Relaxed crystal structures

CaPd2Ge2 (I4/mmm), relaxed in r2SCAN:
{"group": "I4/mmm", "cell": {"a": 4.309, "c": 10.103}, "sites": [["Ca", "2a", 0, 0, 0], ["Pd", "4d", 0, 0.5, 0.25], ["Ge", "4e", 0, 0, 0.3762]]}

Pd2GaAl2 (P-3m1), relaxed in PBE:
{"group": "P-3m1", "cell": {"a": 4.253, "c": 5.238}, "sites": [["Ga", "1a", 0, 0, 0], ["Al", "2d", "1/3", "2/3", 0.6448], ["Pd", "2d", "1/3", "2/3", 0.1617]]}

SrPd2Si2 (I4/mmm), relaxed in PBE:
{"group": "I4/mmm", "cell": {"a": 4.342, "c": 9.982}, "sites": [["Sr", "2a", 0, 0, 0], ["Pd", "4d", 0, 0.5, 0.25], ["Si", "4e", 0, 0, 0.3735]]}

TlPd2Te2 (I4/mmm), relaxed in PBE:
{"group": "I4/mmm", "cell": {"a": 4.39, "c": 13.529}, "sites": [["Tl", "2a", 0, 0, 0], ["Pd", "4d", 0, 0.5, 0.25], ["Te", "4e", 0, 0, 0.3655]]}

BaPd2Te2 (I4/mmm), relaxed in PBE:
{"group": "I4/mmm", "cell": {"a": 4.614, "c": 12.469}, "sites": [["Ba", "2a", 0, 0, 0], ["Pd", "4d", 0, 0.5, 0.25], ["Te", "4e", 0, 0, 0.3652]]}

Ca2Pd2Cd (Immm), relaxed in PBE:
{"group": "Immm", "cell": {"a": 4.507, "b": 5.96, "c": 8.648}, "sites": [["Cd", "2a", 0, 0, 0], ["Pd", "4h", 0, 0.2286, 0.5], ["Ca", "4j", 0.5, 0, 0.2978]]}
